Relaxed structures from a DFT study of Si on Fe's site at the 1/2⟨111⟩ screw dislocation in Fe (Im-3m)

They can include metastable forms and reference structures, such as a clean host or a free molecule. Learned potentials proposed many of the starting structures, and made any amorphous part.

The defect in the dipole's cell (Fe404Si, net moment 920 μB), relaxed in RPBE with the first 222 atoms held:
405
Lattice="17.6012 -18.291 1.1845 17.6012 18.291 -1.1845 0 0 7.4357" pbc="T T T"
Fe 18.175 15.226 -0.95
Fe 10.001 9.145 -0.533
Fe 13.5 7.113 -0.365
Fe 16.994 9.142 -0.29
Fe 20.509 11.158 -0.287
Fe 16.999 5.085 -0.235
Fe 16.999 13.2 -0.214
Fe 20.507 15.203 -0.15
Fe 5.326 5.087 -0.002
Fe 13.578 -1.058 0.101
Fe 8.832 3.096 0.226
Fe 8.832 7.13 0.232
Fe 4.082 -1.06 0.307
Fe 10.033 -3.1 0.448
Fe 12.335 9.144 0.402
Fe 10.02 -7.131 0.517
Fe 12.337 5.082 0.456
Fe 15.829 7.112 0.529
Fe 19.336 9.142 0.537
Fe 15.829 11.173 0.539
Fe 22.871 11.155 0.459
Fe 7.635 1 0.646
Fe 19.335 13.184 0.61
Fe 4.149 3.038 0.658
Fe 15.845 3.043 0.66
Fe 6.449 -5.12 0.797
Fe 12.371 0.982 0.752
Fe 15.905 -1.037 0.896
Fe 6.41 -1.088 1.049
Fe 7.658 5.109 0.974
Fe 19.435 -11.172 1.117
Fe 15.928 -9.142 1.119
Fe 19.435 -7.112 1.126
Fe 15.928 -5.101 1.067
Fe 12.411 -3.106 1.088
Fe 12.393 -7.132 1.207
Fe 11.17 7.123 1.181
Fe 22.929 -9.143 1.254
Fe 2.956 0.995 1.304
Fe 11.175 3.049 1.299
Fe 14.663 9.142 1.315
Fe 8.831 -5.116 1.43
Fe 8.832 -1.082 1.44
Fe 14.667 5.076 1.375
Fe 18.164 7.119 1.379
Fe 18.164 11.166 1.39
Fe 21.682 13.169 1.386
Fe 18.175 15.226 1.529
Fe 14.706 0.994 1.598
Fe 6.487 3.052 1.626
Fe 5.251 -3.109 1.784
Fe 14.756 -3.084 1.84
Fe 11.251 -1.086 1.834
Fe 18.265 -13.2 1.869
Fe 18.27 -9.142 1.946
Fe 18.265 -5.085 1.89
Fe 10.001 9.145 1.945
Fe 21.764 -11.173 2.012
Fe 14.754 -7.127 1.953
Fe 1.757 -1.038 1.991
Fe 10.005 5.107 1.962
Fe 11.213 -5.118 2.063
Fe 13.5 7.113 2.113
Fe 25.263 -9.144 2.189
Fe 5.29 0.982 2.15
Fe 16.999 5.085 2.244
Fe 16.994 9.142 2.188
Fe 20.509 11.158 2.192
Fe 7.643 -7.132 2.333
Fe 10.025 0.998 2.265
Fe 13.513 3.035 2.261
Fe 16.999 13.2 2.265
Fe 20.507 15.203 2.328
Fe 7.629 -3.101 2.423
Fe 5.326 5.086 2.477
Fe 17.088 -3.061 2.639
Fe 13.578 -1.058 2.58
Fe 20.597 -13.209 2.74
Fe 17.101 -11.165 2.743
Fe 8.832 3.096 2.705
Fe 8.832 7.13 2.711
Fe 20.601 -9.142 2.82
Fe 17.1 -7.119 2.755
Fe 13.581 -5.117 2.77
Fe 4.082 -1.06 2.785
Fe 24.094 -11.165 2.946
Fe 10.033 -3.1 2.927
Fe 12.337 5.082 2.934
Fe 12.335 9.143 2.881
Fe 22.871 11.155 2.938
Fe 10.02 -7.131 2.995
Fe 15.829 7.112 3.008
Fe 19.336 9.142 3.016
Fe 15.829 11.173 3.018
Fe 7.635 1 3.124
Fe 4.149 3.038 3.136
Fe 15.845 3.043 3.138
Fe 19.335 13.184 3.089
Fe 12.371 0.982 3.231
Fe 6.449 -5.12 3.276
Fe 19.419 -15.244 3.441
Fe 15.905 -1.037 3.375
Fe 15.928 -5.101 3.546
Fe 6.41 -1.088 3.527
Fe 7.658 5.109 3.453
Fe 19.435 -11.172 3.595
Fe 15.928 -9.142 3.596
Fe 19.435 -7.112 3.605
Fe 12.411 -3.106 3.567
Fe 22.929 -9.143 3.732
Fe 12.393 -7.132 3.685
Fe 11.17 7.123 3.659
Fe 2.956 0.995 3.783
Fe 11.175 3.049 3.777
Fe 14.663 9.142 3.793
Fe 8.831 -5.116 3.909
Fe 8.831 -1.082 3.919
Fe 14.667 5.076 3.853
Fe 18.164 7.119 3.858
Fe 18.164 11.166 3.868
Fe 21.682 13.169 3.865
Fe 18.175 15.226 4.007
Fe 14.706 0.994 4.076
Fe 6.487 3.052 4.104
Fe 18.265 -13.2 4.348
Fe 5.251 -3.109 4.263
Fe 14.755 -3.084 4.319
Fe 11.251 -1.086 4.313
Fe 18.27 -9.142 4.425
Fe 14.754 -7.127 4.431
Fe 18.265 -5.085 4.37
Fe 10.005 5.107 4.44
Fe 10.001 9.145 4.424
Fe 21.764 -11.173 4.492
Fe 11.213 -5.118 4.542
Fe 1.757 -1.038 4.47
Fe 5.29 0.982 4.629
Fe 13.5 7.113 4.592
Fe 25.263 -9.144 4.668
Fe 10.025 0.998 4.744
Fe 13.513 3.035 4.74
Fe 16.999 5.085 4.722
Fe 16.994 9.142 4.667
Fe 20.509 11.158 4.67
Fe 16.999 13.2 4.744
Fe 7.643 -7.132 4.812
Fe 20.507 15.203 4.807
Fe 7.629 -3.101 4.901
Fe 5.326 5.087 4.956
Fe 17.088 -3.061 5.119
Fe 13.578 -1.058 5.058
Fe 20.597 -13.209 5.218
Fe 17.1 -11.165 5.223
Fe 17.1 -7.119 5.234
Fe 13.581 -5.117 5.249
Fe 8.832 3.096 5.183
Fe 8.832 7.13 5.19
Fe 20.601 -9.142 5.298
Fe 4.082 -1.06 5.263
Fe 24.094 -11.165 5.425
Fe 10.033 -3.1 5.405
Fe 12.337 5.082 5.413
Fe 12.335 9.144 5.36
Fe 22.871 11.155 5.416
Fe 10.02 -7.131 5.474
Fe 15.829 7.112 5.486
Fe 19.336 9.142 5.494
Fe 15.829 11.173 5.496
Fe 7.635 1 5.603
Fe 4.149 3.038 5.614
Fe 15.845 3.043 5.617
Fe 19.335 13.184 5.568
Fe 12.371 0.982 5.71
Fe 6.449 -5.12 5.755
Fe 19.419 -15.244 5.918
Fe 15.905 -1.037 5.853
Fe 7.658 5.109 5.932
Fe 15.928 -5.101 6.024
Fe 12.411 -3.106 6.045
Fe 6.41 -1.088 6.005
Fe 19.435 -11.172 6.074
Fe 15.928 -9.142 6.075
Fe 19.435 -7.112 6.084
Fe 11.17 7.123 6.138
Fe 22.929 -9.143 6.211
Fe 12.393 -7.132 6.164
Fe 2.956 0.995 6.262
Fe 11.175 3.049 6.256
Fe 14.667 5.076 6.332
Fe 18.164 7.119 6.337
Fe 14.663 9.142 6.272
Fe 18.164 11.166 6.347
Fe 21.682 13.169 6.343
Fe 8.831 -5.116 6.387
Fe 8.831 -1.082 6.398
Fe 14.706 0.994 6.555
Fe 6.487 3.052 6.583
Fe 5.251 -3.109 6.742
Fe 18.265 -13.2 6.825
Fe 18.265 -5.085 6.848
Fe 14.755 -3.084 6.796
Fe 11.251 -1.086 6.792
Fe 18.27 -9.142 6.903
Fe 14.754 -7.127 6.91
Fe 1.757 -1.038 6.949
Fe 10.005 5.107 6.919
Fe 21.764 -11.173 6.969
Fe 11.213 -5.118 7.021
Fe 25.263 -9.144 7.146
Fe 5.29 0.982 7.108
Fe 10.025 0.998 7.223
Fe 13.513 3.035 7.219
Fe 7.643 -7.132 7.291
Fe 7.629 -3.101 7.38
Fe 17.088 -3.061 7.596
Fe 20.597 -13.209 7.696
Fe 17.1 -11.165 7.701
Fe 17.1 -7.119 7.711
Fe 13.581 -5.117 7.726
Fe 20.601 -9.142 7.776
Fe 24.094 -11.165 7.903
Fe 19.419 -15.244 8.397
Fe 24.056 9.146 -0.429
Fe 13.501 11.169 -0.367
Fe 20.506 7.129 -0.284
Fe 20.505 3.08 -0.159
Fe 30.011 3.095 -0.149
Fe 17.037 1.012 -0.046
Fe 17.031 17.274 -0.024
Fe 20.567 -0.996 0.082
Fe 32.299 -1.004 0.299
Fe 26.409 5.109 0.302
Fe 24.101 -3.026 0.355
Fe 24.095 -7.117 0.471
Fe 28.786 1.073 0.472
Fe 22.863 7.138 0.48
Si 26.296 1.119 0.637
Fe 22.835 3.106 0.624
Fe 19.332 5.1 0.6
Fe 27.602 -5.105 0.656
Fe 15.844 15.24 0.668
Fe 27.58 -1.011 0.756
Fe 19.364 1.032 0.779
Fe 31.112 -3.049 0.938
Fe 28.796 5.093 0.886
Fe 15.93 -13.185 1.041
Fe 19.422 -3.043 1.004
Fe 22.901 -0.98 0.951
Fe 12.387 -11.166 1.209
Fe 22.931 -5.074 1.198
Fe 25.235 7.13 1.179
Fe 11.168 11.163 1.177
Fe 31.163 1.049 1.293
Fe 25.18 3.118 1.347
Fe 21.688 9.147 1.323
Fe 8.829 -9.148 1.437
Fe 26.431 -7.126 1.417
Fe 26.434 -3.075 1.394
Fe 21.674 5.119 1.396
Fe 14.669 13.204 1.374
Fe 18.176 3.059 1.504
Fe 29.94 -5.099 1.621
Fe 21.693 1.056 1.599
Fe 18.228 -17.277 1.653
Fe 18.233 -1.016 1.719
Fe 14.755 -15.209 1.789
Fe 29.95 -1.005 1.85
Fe 27.586 3.049 1.808
Fe 27.614 7.121 1.832
Fe 14.754 -11.159 1.942
Fe 21.759 -3.031 1.887
Fe 25.264 -0.977 1.926
Fe 21.766 -7.109 2.02
Fe 24.056 9.147 2.05
Fe 11.203 -9.149 2.111
Fe 33.501 1.034 2.116
Fe 24.033 5.125 2.136
Fe 13.501 11.168 2.111
Fe 25.262 -5.096 2.16
Fe 20.506 7.13 2.194
Fe 20.506 3.08 2.321
Fe 30.01 3.106 2.33
Fe 28.781 -3.08 2.423
Fe 17.037 1.012 2.433
Fe 24.028 1.081 2.384
Fe 17.031 17.274 2.454
Fe 17.089 -15.227 2.598
Fe 20.567 -0.996 2.561
Fe 13.578 -13.174 2.746
Fe 13.572 -9.145 2.825
Fe 20.599 -5.074 2.762
Fe 24.095 -3.039 2.833
Fe 32.301 -1.006 2.775
Fe 26.422 5.101 2.779
Fe 24.095 -7.118 2.949
Fe 28.877 1.061 2.969
Fe 22.861 7.14 2.959
Fe 27.604 -5.112 3.135
Fe 26.399 1.074 3.102
Fe 22.845 3.099 3.104
Fe 19.334 5.1 3.079
Fe 15.845 15.24 3.146
Fe 27.63 -1.07 3.237
Fe 19.365 1.033 3.259
Fe 31.115 -3.054 3.416
Fe 22.912 -0.982 3.428
Fe 28.805 5.103 3.363
Fe 15.93 -13.184 3.519
Fe 19.423 -3.043 3.483
Fe 12.388 -11.164 3.686
Fe 22.93 -5.076 3.677
Fe 25.237 7.128 3.656
Fe 11.168 11.163 3.657
Fe 31.186 1.048 3.775
Fe 25.204 3.106 3.824
Fe 21.688 9.147 3.802
Fe 8.829 -9.148 3.915
Fe 26.431 -7.127 3.895
Fe 26.431 -3.088 3.872
Fe 21.676 5.117 3.873
Fe 14.669 13.204 3.853
Fe 18.176 3.059 3.983
Fe 18.228 -17.277 4.131
Fe 29.941 -5.102 4.1
Fe 21.698 1.054 4.076
Fe 18.234 -1.016 4.197
Fe 14.757 -15.206 4.267
Fe 29.974 -1.013 4.333
Fe 27.619 3.071 4.292
Fe 27.615 7.123 4.311
Fe 14.754 -11.158 4.42
Fe 21.759 -3.032 4.366
Fe 25.268 -0.997 4.396
Fe 21.766 -7.11 4.499
Fe 24.056 9.146 4.528
Fe 11.203 -9.149 4.589
Fe 25.26 -5.1 4.639
Fe 33.507 1.035 4.596
Fe 24.034 5.122 4.614
Fe 13.501 11.169 4.59
Fe 20.506 7.129 4.673
Fe 20.508 3.079 4.8
Fe 30.021 3.104 4.808
Fe 28.786 -3.085 4.905
Fe 17.036 1.012 4.911
Fe 24.032 1.067 4.868
Fe 17.031 17.274 4.933
Fe 20.569 -0.996 5.04
Fe 17.091 -15.227 5.076
Fe 13.583 -13.171 5.225
Fe 20.599 -5.074 5.241
Fe 13.572 -9.145 5.303
Fe 24.098 -3.038 5.313
Fe 32.305 -1.004 5.257
Fe 26.416 5.101 5.26
Fe 24.095 -7.118 5.428
Fe 28.861 1.057 5.427
Fe 22.862 7.137 5.436
Fe 27.601 -5.108 5.614
Fe 26.386 1.059 5.61
Fe 22.845 3.1 5.58
Fe 19.333 5.099 5.557
Fe 15.845 15.24 5.625
Fe 27.633 -1.082 5.695
Fe 19.361 1.033 5.735
Fe 28.805 5.105 5.844
Fe 31.114 -3.05 5.898
Fe 22.914 -0.986 5.91
Fe 15.931 -13.184 5.998
Fe 19.422 -3.043 5.961
Fe 25.235 7.13 6.135
Fe 11.168 11.165 6.135
Fe 12.389 -11.163 6.166
Fe 22.931 -5.075 6.157
Fe 31.178 1.051 6.257
Fe 25.19 3.103 6.308
Fe 21.688 9.146 6.28
Fe 14.669 13.205 6.331
Fe 8.83 -9.148 6.394
Fe 26.43 -7.126 6.374
Fe 26.424 -3.08 6.351
Fe 21.674 5.118 6.351
Fe 18.175 3.059 6.462
Fe 18.229 -17.277 6.61
Fe 29.939 -5.097 6.58
Fe 21.695 1.053 6.554
Fe 14.762 -15.207 6.746
Fe 18.233 -1.016 6.676
Fe 21.759 -3.031 6.844
Fe 29.955 -0.996 6.817
Fe 27.599 3.065 6.761
Fe 27.614 7.121 6.789
Fe 14.754 -11.158 6.9
Fe 25.269 -0.959 6.88
Fe 21.766 -7.109 6.977
Fe 11.203 -9.149 7.068
Fe 25.26 -5.095 7.118
Fe 33.503 1.034 7.075
Fe 24.029 5.126 7.09
Fe 24.008 1.083 7.345
Fe 28.775 -3.065 7.386
Fe 17.09 -15.227 7.555
Fe 13.581 -13.175 7.704
Fe 20.599 -5.074 7.719
Fe 13.572 -9.145 7.782

The defect in the dipole's cell (Fe404Si, net moment 920.2 μB), relaxed in RPBE with the first 222 atoms held:
405
Lattice="17.6012 -18.291 1.1845 17.6012 18.291 -1.1845 0 0 7.4357" pbc="T T T"
Fe 10.001 9.145 -0.533
Fe 13.5 7.113 -0.365
Fe 20.51 7.128 -0.298
Fe 16.994 9.142 -0.29
Fe 20.509 11.158 -0.287
Fe 16.999 5.085 -0.235
Fe 17.034 1.014 -0.053
Fe 20.507 15.203 -0.15
Fe 5.326 5.087 -0.002
Fe 13.578 -1.058 0.101
Fe 8.832 3.096 0.226
Fe 8.832 7.13 0.232
Fe 4.082 -1.06 0.307
Fe 10.033 -3.1 0.448
Fe 12.335 9.144 0.402
Fe 10.02 -7.131 0.517
Fe 12.337 5.082 0.456
Fe 15.829 7.112 0.529
Fe 19.336 9.142 0.537
Fe 22.871 11.155 0.459
Fe 7.635 1 0.646
Fe 19.336 5.101 0.588
Fe 19.335 13.184 0.61
Fe 4.149 3.038 0.658
Fe 15.845 3.043 0.66
Fe 6.449 -5.12 0.797
Fe 12.371 0.982 0.752
Fe 15.905 -1.037 0.896
Fe 19.419 -3.043 0.995
Fe 6.41 -1.088 1.049
Fe 7.658 5.109 0.974
Fe 19.435 -11.172 1.117
Fe 19.435 -7.112 1.126
Fe 15.928 -5.101 1.067
Fe 12.411 -3.106 1.088
Fe 12.393 -7.132 1.207
Fe 11.17 7.123 1.181
Fe 22.929 -9.143 1.254
Fe 11.175 3.049 1.299
Fe 14.663 9.142 1.315
Fe 21.691 9.143 1.312
Fe 8.831 -5.116 1.43
Fe 8.832 -1.082 1.44
Fe 14.667 5.076 1.375
Fe 18.164 7.119 1.379
Fe 18.164 11.166 1.39
Fe 21.682 13.169 1.386
Fe 18.175 3.062 1.495
Fe 14.706 0.994 1.598
Fe 6.487 3.052 1.626
Fe 18.229 -1.014 1.708
Fe 5.251 -3.109 1.784
Fe 14.756 -3.084 1.84
Fe 11.251 -1.086 1.834
Fe 18.27 -9.142 1.946
Fe 18.265 -5.085 1.89
Fe 10.001 9.145 1.945
Fe 21.764 -11.173 2.012
Fe 14.754 -7.127 1.953
Fe 21.764 -7.112 2.022
Fe 10.005 5.107 1.962
Fe 11.213 -5.118 2.063
Fe 13.5 7.113 2.113
Fe 25.263 -9.144 2.189
Fe 5.29 0.982 2.15
Fe 16.999 5.085 2.244
Fe 20.51 7.128 2.181
Fe 16.994 9.142 2.188
Fe 20.509 11.158 2.192
Fe 7.643 -7.132 2.333
Fe 10.025 0.998 2.265
Fe 13.513 3.035 2.261
Fe 20.507 15.203 2.328
Fe 7.629 -3.101 2.423
Fe 17.034 1.014 2.425
Fe 5.326 5.086 2.477
Fe 17.088 -3.061 2.639
Fe 13.578 -1.058 2.58
Fe 20.597 -13.209 2.74
Fe 8.832 3.096 2.705
Fe 8.832 7.13 2.711
Fe 20.601 -9.142 2.82
Fe 17.1 -7.119 2.755
Fe 13.581 -5.117 2.77
Fe 20.597 -5.076 2.76
Fe 4.082 -1.06 2.785
Fe 24.094 -11.165 2.946
Fe 10.033 -3.1 2.927
Fe 12.337 5.082 2.934
Fe 12.335 9.143 2.881
Fe 22.871 11.155 2.938
Fe 10.02 -7.131 2.995
Fe 15.829 7.112 3.008
Fe 19.336 9.142 3.016
Fe 7.635 1 3.124
Fe 4.149 3.038 3.136
Fe 15.845 3.043 3.138
Fe 19.336 5.101 3.067
Fe 19.335 13.184 3.089
Fe 12.371 0.982 3.231
Fe 6.449 -5.12 3.276
Fe 15.905 -1.037 3.375
Fe 15.928 -5.101 3.546
Fe 19.419 -3.043 3.475
Fe 6.41 -1.088 3.527
Fe 7.658 5.109 3.453
Fe 19.435 -11.172 3.595
Fe 19.435 -7.112 3.605
Fe 12.411 -3.106 3.567
Fe 22.929 -9.143 3.732
Fe 12.393 -7.132 3.685
Fe 11.17 7.123 3.659
Fe 11.175 3.049 3.777
Fe 14.663 9.142 3.793
Fe 21.691 9.143 3.791
Fe 8.831 -5.116 3.909
Fe 8.831 -1.082 3.919
Fe 14.667 5.076 3.853
Fe 18.164 7.119 3.858
Fe 18.164 11.166 3.868
Fe 21.682 13.169 3.865
Fe 18.175 3.062 3.973
Fe 14.706 0.994 4.076
Fe 6.487 3.052 4.104
Fe 18.229 -1.014 4.188
Fe 5.251 -3.109 4.263
Fe 14.755 -3.084 4.319
Fe 11.251 -1.086 4.313
Fe 18.27 -9.142 4.425
Fe 14.754 -7.127 4.431
Fe 18.265 -5.085 4.37
Fe 10.005 5.107 4.44
Fe 10.001 9.145 4.424
Fe 21.764 -11.173 4.492
Fe 21.764 -7.112 4.5
Fe 11.213 -5.118 4.542
Fe 5.29 0.982 4.629
Fe 13.5 7.113 4.592
Fe 25.263 -9.144 4.668
Fe 10.025 0.998 4.744
Fe 13.513 3.035 4.74
Fe 16.999 5.085 4.722
Fe 20.51 7.128 4.66
Fe 16.994 9.142 4.667
Fe 20.509 11.158 4.67
Fe 7.643 -7.132 4.812
Fe 20.507 15.203 4.807
Fe 7.629 -3.101 4.901
Fe 17.034 1.014 4.904
Fe 5.326 5.087 4.956
Fe 17.088 -3.061 5.119
Fe 13.578 -1.058 5.058
Fe 20.597 -13.209 5.218
Fe 17.1 -7.119 5.234
Fe 13.581 -5.117 5.249
Fe 20.597 -5.076 5.237
Fe 8.832 3.096 5.183
Fe 8.832 7.13 5.19
Fe 20.601 -9.142 5.298
Fe 4.082 -1.06 5.263
Fe 24.094 -11.165 5.425
Fe 10.033 -3.1 5.405
Fe 12.337 5.082 5.413
Fe 12.335 9.144 5.36
Fe 22.871 11.155 5.416
Fe 10.02 -7.131 5.474
Fe 19.336 5.101 5.546
Fe 15.829 7.112 5.486
Fe 19.336 9.142 5.494
Fe 7.635 1 5.603
Fe 4.149 3.038 5.614
Fe 15.845 3.043 5.617
Fe 19.335 13.184 5.568
Fe 12.371 0.982 5.71
Fe 6.449 -5.12 5.755
Fe 15.905 -1.037 5.853
Fe 7.658 5.109 5.932
Fe 15.928 -5.101 6.024
Fe 12.411 -3.106 6.045
Fe 19.419 -3.043 5.954
Fe 6.41 -1.088 6.005
Fe 19.435 -11.172 6.074
Fe 19.435 -7.112 6.084
Fe 11.17 7.123 6.138
Fe 22.929 -9.143 6.211
Fe 12.393 -7.132 6.164
Fe 11.175 3.049 6.256
Fe 14.667 5.076 6.332
Fe 18.164 7.119 6.337
Fe 14.663 9.142 6.272
Fe 21.691 9.143 6.27
Fe 18.164 11.166 6.347
Fe 21.682 13.169 6.343
Fe 8.831 -5.116 6.387
Fe 8.831 -1.082 6.398
Fe 18.175 3.062 6.452
Fe 14.706 0.994 6.555
Fe 6.487 3.052 6.583
Fe 5.251 -3.109 6.742
Fe 18.229 -1.014 6.666
Fe 18.265 -5.085 6.848
Fe 14.755 -3.084 6.796
Fe 11.251 -1.086 6.792
Fe 18.27 -9.142 6.903
Fe 14.754 -7.127 6.91
Fe 10.005 5.107 6.919
Fe 21.764 -11.173 6.969
Fe 21.764 -7.112 6.978
Fe 11.213 -5.118 7.021
Fe 25.263 -9.144 7.146
Fe 5.29 0.982 7.108
Fe 10.025 0.998 7.223
Fe 13.513 3.035 7.219
Fe 7.643 -7.132 7.291
Fe 7.629 -3.101 7.38
Fe 17.088 -3.061 7.596
Fe 20.597 -13.209 7.696
Fe 17.1 -7.119 7.711
Fe 13.581 -5.117 7.726
Fe 20.597 -5.076 7.716
Fe 20.601 -9.142 7.776
Fe 24.094 -11.165 7.903
Fe 18.173 15.227 -0.952
Fe 24.059 9.144 -0.443
Fe 13.5 11.174 -0.361
Fe 20.509 3.084 -0.182
Fe 16.998 13.202 -0.216
Fe 30.033 3.117 -0.133
Fe 17.03 17.278 -0.008
Fe 26.439 5.102 0.241
Fe 32.301 -0.989 0.342
Fe 26.46 1.078 0.319
Fe 24.092 -3.044 0.351
Fe 24.093 -7.123 0.474
Fe 22.872 7.132 0.453
Fe 15.829 11.173 0.537
Si 28.917 1.124 0.607
Fe 22.854 3.102 0.575
Fe 27.603 -5.106 0.674
Fe 15.84 15.248 0.686
Fe 19.358 1.037 0.761
Fe 22.897 -0.981 0.907
Fe 27.639 -0.974 0.913
Fe 28.817 5.111 0.868
Fe 15.932 -13.181 1.044
Fe 31.106 -3.027 0.984
Fe 15.929 -9.142 1.118
Fe 25.246 7.128 1.145
Fe 12.393 -11.161 1.2
Fe 22.928 -5.08 1.198
Fe 25.226 3.097 1.238
Fe 11.17 11.166 1.184
Fe 2.957 0.995 1.305
Fe 8.832 -9.148 1.423
Fe 26.432 -7.129 1.422
Fe 26.438 -3.084 1.42
Fe 31.199 1.075 1.354
Fe 21.682 5.117 1.368
Fe 14.665 13.212 1.388
Fe 18.173 15.227 1.527
Fe 29.937 -5.084 1.646
Fe 21.683 1.058 1.557
Fe 18.23 -17.275 1.661
Fe 14.767 -15.197 1.806
Fe 27.625 3.084 1.75
Fe 27.622 7.125 1.808
Fe 18.268 -13.199 1.869
Fe 14.755 -11.157 1.942
Fe 21.752 -3.034 1.872
Fe 25.25 -0.995 1.863
Fe 29.952 -0.942 1.942
Fe 1.757 -1.038 1.99
Fe 24.059 9.144 2.036
Fe 11.206 -9.147 2.103
Fe 33.505 1.04 2.142
Fe 24.048 5.118 2.082
Fe 13.501 11.173 2.118
Fe 25.259 -5.104 2.168
Fe 24.005 1.08 2.307
Fe 20.507 3.084 2.297
Fe 30.009 3.092 2.34
Fe 16.998 13.202 2.262
Fe 28.779 -3.049 2.48
Fe 20.558 -0.995 2.538
Fe 17.029 17.279 2.47
Fe 17.093 -15.224 2.606
Fe 17.101 -11.165 2.744
Fe 26.431 5.112 2.72
Fe 13.584 -13.172 2.752
Fe 13.573 -9.144 2.823
Fe 24.089 -3.046 2.829
Fe 32.294 -0.993 2.821
Fe 26.376 1.085 2.805
Fe 22.871 7.133 2.932
Fe 24.094 -7.122 2.952
Fe 15.829 11.173 3.016
Fe 28.822 1.079 3.082
Fe 22.847 3.106 3.054
Fe 27.607 -5.107 3.152
Fe 19.358 1.037 3.24
Fe 15.84 15.247 3.165
Fe 28.814 5.105 3.346
Fe 19.421 -15.244 3.441
Fe 22.891 -0.983 3.385
Fe 27.606 -1.03 3.403
Fe 15.931 -13.183 3.524
Fe 31.107 -3.032 3.458
Fe 15.928 -9.142 3.597
Fe 25.244 7.129 3.625
Fe 12.392 -11.161 3.679
Fe 22.927 -5.081 3.677
Fe 25.217 3.106 3.717
Fe 11.17 11.164 3.663
Fe 2.957 0.995 3.784
Fe 31.168 1.06 3.829
Fe 21.682 5.118 3.847
Fe 8.832 -9.148 3.902
Fe 26.432 -7.13 3.9
Fe 26.426 -3.101 3.899
Fe 14.666 13.21 3.867
Fe 21.682 1.058 4.036
Fe 18.173 15.227 4.005
Fe 18.234 -17.275 4.141
Fe 29.939 -5.09 4.124
Fe 27.62 3.085 4.224
Fe 14.754 -15.202 4.285
Fe 18.266 -13.2 4.348
Fe 25.233 -1 4.344
Fe 27.621 7.126 4.287
Fe 14.755 -11.158 4.421
Fe 21.751 -3.035 4.351
Fe 29.955 -0.986 4.431
Fe 1.755 -1.038 4.469
Fe 24.059 9.144 4.515
Fe 11.206 -9.146 4.581
Fe 25.257 -5.108 4.648
Fe 33.5 1.04 4.621
Fe 24.048 5.121 4.561
Fe 13.501 11.172 4.597
Fe 16.998 13.202 4.741
Fe 24.005 1.083 4.786
Fe 20.508 3.084 4.776
Fe 30.005 3.099 4.827
Fe 17.03 17.278 4.948
Fe 28.775 -3.066 4.958
Fe 20.558 -0.995 5.017
Fe 17.09 -15.226 5.084
Fe 13.58 -13.176 5.227
Fe 17.101 -11.165 5.222
Fe 26.433 5.106 5.202
Fe 13.573 -9.144 5.301
Fe 24.087 -3.048 5.309
Fe 32.294 -0.988 5.301
Fe 26.392 1.077 5.267
Fe 24.094 -7.123 5.431
Fe 22.871 7.133 5.411
Fe 22.855 3.105 5.533
Fe 15.829 11.173 5.494
Fe 27.603 -5.113 5.631
Fe 28.829 1.066 5.568
Fe 15.84 15.248 5.644
Fe 19.359 1.037 5.718
Fe 28.809 5.107 5.825
Fe 19.42 -15.244 5.919
Fe 31.111 -3.038 5.94
Fe 22.894 -0.982 5.865
Fe 27.605 -1.049 5.864
Fe 15.93 -13.184 6.002
Fe 15.929 -9.141 6.075
Fe 25.246 7.127 6.103
Fe 11.169 11.165 6.142
Fe 12.393 -11.161 6.157
Fe 22.927 -5.081 6.156
Fe 25.234 3.1 6.195
Fe 2.956 0.995 6.262
Fe 31.164 1.065 6.317
Fe 21.684 5.117 6.326
Fe 14.666 13.212 6.346
Fe 8.832 -9.148 6.381
Fe 26.432 -7.131 6.379
Fe 26.424 -3.1 6.378
Fe 21.688 1.058 6.516
Fe 18.229 -17.275 6.618
Fe 29.938 -5.088 6.604
Fe 27.658 3.06 6.713
Fe 14.757 -15.205 6.762
Fe 18.266 -13.199 6.826
Fe 21.752 -3.034 6.83
Fe 25.246 -0.988 6.825
Fe 27.622 7.125 6.766
Fe 14.757 -11.155 6.898
Fe 1.756 -1.038 6.947
Fe 29.955 -0.981 6.905
Fe 24.052 5.116 7.04
Fe 11.206 -9.146 7.06
Fe 25.257 -5.108 7.127
Fe 33.506 1.042 7.096
Fe 24.027 1.085 7.265
Fe 28.772 -3.054 7.437
Fe 20.559 -0.994 7.495
Fe 17.091 -15.224 7.562
Fe 13.583 -13.172 7.705
Fe 17.102 -11.164 7.701
Fe 13.573 -9.143 7.78
Fe 19.42 -15.244 8.398
